Relaxed surfaces of C4Al4Ge (Pnnm)

Miller indices refer to the conventional cell with roughly a = 5.7 Å, b = 21.9 Å, c = 3.3 Å. A slab's termination, or an adsorbate's site, needn't be the most stable one. Unless it was free, the lattice is the bulk crystal's, which may come from another functional.

A (010) slab (16 Al, 16 C and 4 Ge atoms), relaxed in r2SCAN with the first 20 atoms held:
36
Lattice="3.3044 0 0 0 5.7382 0 0 0 34.0939" pbc="T T F"
Al 0 3.815 11.626
Al 1.652 0.965 11.717
C 0 0 12.667
C 1.652 2.869 12.667
Al 1.652 4.773 13.616
Al 0 1.923 13.707
C 1.652 4.786 15.54
C 0 1.889 15.655
Al 1.652 2.891 16.103
Ge 0 5.701 16.118
Al 0 1.913 17.976
C 0 5.736 18.147
C 1.652 2.867 18.203
Al 1.652 4.782 18.374
Al 0 0.021 20.247
Ge 1.652 2.832 20.232
C 1.652 4.758 20.695
C 0 1.917 20.81
Al 1.652 4.792 22.642
Al 0 1.904 22.733
Al 1.652 0.966 6.864
Al 0 3.815 6.887
C 1.652 2.864 7.045
C 0 0.001 7.106
Al 1.652 2.865 9.076
Ge 0 5.736 9.118
C 0 3.851 9.713
C 1.652 0.946 9.768
C 1.652 2.869 23.713
C 0 5.734 23.721
Al 1.652 0.963 24.678
Al 0 3.818 24.679
C 1.652 0.99 26.653
C 0 3.827 26.659
Al 0 0.024 26.886
Ge 1.652 2.881 27.158

A (100) slab (32 Al, 32 C and 8 Ge atoms), relaxed in r2SCAN:
72
Lattice="3.3044 0 0 0 22.0319 0 0 0 24.4881" pbc="T T F"
C 1.652 19.199 6.947
Al 1.652 15.914 7.013
C 1.652 13.958 7.148
Al 1.652 21.039 7.243
Al 1.652 12.097 7.365
Ge 0 18.555 7.665
C 0 16.516 7.776
C 0 5.581 7.853
Ge 0 3.707 8.019
Al 0 7.547 7.993
Al 0 14.299 8.118
C 0 21.981 8.082
C 0 11.082 8.151
C 1.652 2.934 8.679
C 1.652 8.069 8.821
Al 1.652 0.943 8.862
Al 1.652 5.767 8.856
Al 1.652 10.046 8.934
Al 0 16.834 9.76
C 0 18.975 9.845
Al 0 20.927 9.831
Al 0 11.966 10.006
C 0 13.881 10.05
Al 1.652 3.474 10.707
C 1.652 0.025 10.791
C 1.652 5.567 10.776
C 1.652 16.495 10.775
Al 1.652 18.592 10.829
Ge 1.652 7.577 10.855
C 1.652 10.997 10.914
Ge 1.652 14.496 10.869
C 0 3.003 11.636
Al 0 1.021 11.675
C 0 8.151 11.718
Al 0 5.344 11.779
Al 0 10.089 11.856
Al 1.652 21.105 12.632
Al 1.652 16.36 12.709
Al 1.652 12.037 12.813
C 1.652 19.167 12.77
C 1.652 14.019 12.852
Ge 0 3.48 13.619
Ge 0 18.593 13.633
C 0 22.013 13.574
C 0 5.479 13.714
Al 0 7.576 13.659
C 0 11.041 13.697
C 0 16.583 13.712
Al 0 14.49 13.781
C 1.652 2.865 14.438
Al 1.652 0.95 14.482
C 1.652 7.959 14.643
Al 1.652 5.818 14.728
Al 1.652 9.911 14.657
Al 0 11.959 15.626
Al 0 16.783 15.632
Al 0 21.062 15.554
C 0 19.085 15.667
C 0 13.95 15.809
C 1.652 0.066 16.337
Al 1.652 3.283 16.37
C 1.652 10.965 16.406
Ge 1.652 14.723 16.469
Al 1.652 18.563 16.495
C 1.652 16.596 16.635
C 1.652 5.5 16.712
Ge 1.652 7.539 16.823
Al 0 1.081 17.124
Al 0 10.023 17.245
C 0 2.942 17.34
Al 0 4.899 17.475
C 0 8.184 17.541

A (101) slab (64 Al, 64 C and 16 Ge atoms), relaxed in r2SCAN:
144
Lattice="6.6216 0 0 0 22.0319 0 0 0 24.4299" pbc="T T F"
Al 0.023 16.098 7.01
Al 3.334 16.95 7.01
C 3.302 13.894 7.051
C 0.044 14.085 7.058
C 3.355 18.963 7.058
C 6.613 19.154 7.051
Al 3.307 12.06 7.278
Al 0.033 12.192 7.293
Al 3.344 20.856 7.293
Al 6.618 20.988 7.278
C 1.664 5.546 7.782
C 4.975 5.47 7.782
Al 1.674 3.598 7.919
Al 4.985 7.418 7.919
Al 4.905 14.431 7.921
C 1.682 16.502 7.874
C 4.993 16.546 7.874
Al 1.594 18.616 7.921
Ge 4.967 3.571 7.96
Ge 1.656 7.445 7.96
Ge 1.763 14.453 7.981
Ge 5.074 18.595 7.981
C 1.651 11.104 8.087
C 4.997 11.136 8.083
C 1.687 21.912 8.083
C 4.962 21.944 8.087
C 0.009 2.925 8.65
C 3.319 8.091 8.65
C 3.318 2.905 8.702
C 0.007 8.111 8.702
Al 3.315 0.913 8.825
Al 0.011 5.465 8.778
Al 3.322 5.551 8.778
Al 0.004 10.103 8.825
Al 0.021 0.935 8.857
Al 3.332 10.081 8.857
Al 4.979 16.295 9.83
Al 1.668 16.753 9.83
Al 1.664 12.005 9.915
Al 4.979 12.107 9.884
Al 1.668 20.941 9.884
Al 4.975 21.043 9.915
C 1.657 13.93 9.959
C 5.007 14.059 9.951
C 1.696 18.988 9.951
C 4.968 19.118 9.959
Al 0.034 3.444 10.679
Ge 3.293 3.443 10.718
C 0.016 5.535 10.695
C 3.326 5.481 10.695
Al 3.345 7.572 10.679
Ge 6.604 7.573 10.718
C 0.013 -0.001 10.823
C 3.327 0.011 10.825
C 0.016 11.005 10.825
C 3.324 11.017 10.823
C 0.016 16.507 10.83
C 3.327 16.541 10.83
Ge 0.054 14.495 10.887
Al 3.303 14.468 10.856
Ge 3.364 18.553 10.887
Al 6.614 18.579 10.856
C 1.666 2.872 11.61
C 4.969 2.984 11.593
C 1.658 8.032 11.593
C 4.977 8.144 11.61
Al 1.666 0.924 11.713
Al 4.988 1.007 11.731
Al 4.987 5.315 11.689
Al 1.676 5.701 11.689
Al 1.677 10.009 11.731
Al 4.977 10.092 11.713
Al 0.022 11.94 12.717
Al 3.321 12.023 12.699
Al 3.322 16.331 12.741
Al 0.011 16.717 12.741
Al 0.01 21.024 12.699
Al 3.332 21.108 12.717
C 0.021 13.888 12.82
C 3.34 14 12.837
C 0.029 19.048 12.837
C 3.332 19.16 12.82
Ge 1.634 3.479 13.543
Ge 4.945 7.537 13.543
C 4.985 0.001 13.607
Al 5.006 3.452 13.574
C 1.672 5.491 13.6
C 4.982 5.525 13.6
Al 1.695 7.564 13.574
C 1.675 11.015 13.607
C 4.982 11.027 13.605
C 1.671 22.021 13.605
Ge 5.016 14.459 13.711
C 4.983 16.497 13.735
C 1.672 16.551 13.735
Ge 1.705 18.589 13.711
Al 1.653 14.46 13.751
Al 4.964 18.588 13.751
Al 0.023 0.989 14.514
Al 3.33 1.091 14.546
C 0.03 2.914 14.471
C 3.302 3.043 14.479
C 6.613 7.973 14.479
C 3.341 8.102 14.471
Al 0.019 9.925 14.546
Al 3.334 10.027 14.514
Al 3.33 5.279 14.6
Al 0.019 5.737 14.6
Al 4.994 11.929 15.605
Al 1.666 11.951 15.573
Al 1.683 21.119 15.605
Al 4.977 21.097 15.573
C 4.991 13.921 15.728
Al 1.676 16.48 15.652
Al 4.987 16.567 15.652
C 1.68 19.127 15.728
C 1.679 13.941 15.78
C 4.99 19.107 15.78
C 0.037 0.088 16.343
C 3.312 0.12 16.347
C 0.001 10.896 16.347
C 3.347 10.928 16.343
Ge 6.546 3.437 16.449
Ge 3.235 7.579 16.449
Al 3.404 3.416 16.509
Al 0.093 7.6 16.509
Al 0.013 14.614 16.511
Ge 3.342 14.587 16.47
Al 3.324 18.434 16.511
Ge 0.031 18.461 16.47
C 0.005 5.486 16.556
C 3.316 5.53 16.556
C 3.334 16.486 16.648
C 0.023 16.562 16.648
Al 1.654 1.176 17.136
Al 4.965 9.84 17.136
Al 5.002 1.044 17.152
Al 1.691 9.972 17.152
C 5.007 2.878 17.379
C 1.643 3.069 17.372
Al 1.664 5.082 17.42
Al 4.975 5.934 17.42
C 4.954 7.947 17.372
C 1.696 8.138 17.379

A (110) slab (32 Al, 32 C and 8 Ge atoms), relaxed in r2SCAN with the first 27 atoms held:
72
Lattice="3.3044 0 0 0 22.7669 0 0 0 26.0512" pbc="T T F"
Al 0 18.33 10.822
Al 0 2.37 11.014
Al 0 8.994 11.255
C 0 0.477 11.472
C 1.652 3.616 11.668
C 0 14.999 11.668
C 0 6.754 11.863
Al 0 21.004 12.081
Al 0 4.861 12.321
Al 0 11.669 12.513
Al 1.652 0.296 12.554
Al 1.652 14.231 12.846
C 0 18.262 12.799
C 0 9.642 13.065
C 1.652 21.025 13.061
Al 0 16.398 13.271
C 1.652 12.355 13.37
Ge 1.652 19.053 13.538
Ge 0 7.688 13.611
Al 1.652 3.177 13.75
Al 1.652 10.102 13.931
C 1.652 1.319 14.247
C 0 4.339 14.444
C 1.652 15.722 14.444
C 1.652 7.359 14.642
Al 1.652 21.342 14.957
Al 1.652 5.501 15.139
Al 0 10.161 7.219
C 0 8.248 7.453
C 1.652 11.083 7.682
Ge 0 6.298 7.81
Al 1.652 12.994 7.843
Al 1.652 8.233 8.446
Al 1.652 1.887 8.482
C 1.652 0.034 8.748
C 1.652 6.045 8.931
C 0 2.982 9.054
C 1.652 14.234 9.189
Al 1.652 19.611 9.442
Al 1.652 4.151 9.58
Ge 0 22.31 9.617
Ge 1.652 10.895 9.802
C 1.652 17.743 9.987
Al 0 13.648 10.121
C 0 20.374 10.13
C 1.652 8.933 10.249
Al 1.652 15.839 10.365
C 0 11.668 10.52
Al 1.652 6.922 10.805
Ge 0 0.984 15.278
Ge 1.652 12.393 15.421
C 1.652 19.215 15.516
Al 0 15.139 15.668
C 0 21.841 15.843
C 0 13.235 15.908
C 1.652 10.426 15.955
Al 1.652 17.263 15.974
Al 1.652 8.239 16.369
Al 0 19.758 16.361
Al 0 3.883 16.626
Al 0 10.085 16.879
C 0 16.716 16.881
C 0 1.971 17.139
C 1.652 5.114 17.135
C 0 8.174 17.381
Al 0 6.3 17.63
Al 0 22.402 17.667
Al 1.652 1.595 18.059
Al 0 17.67 18.479
C 0 19.688 18.496
C 1.652 22.483 18.67
Ge 1.652 20.615 19.039
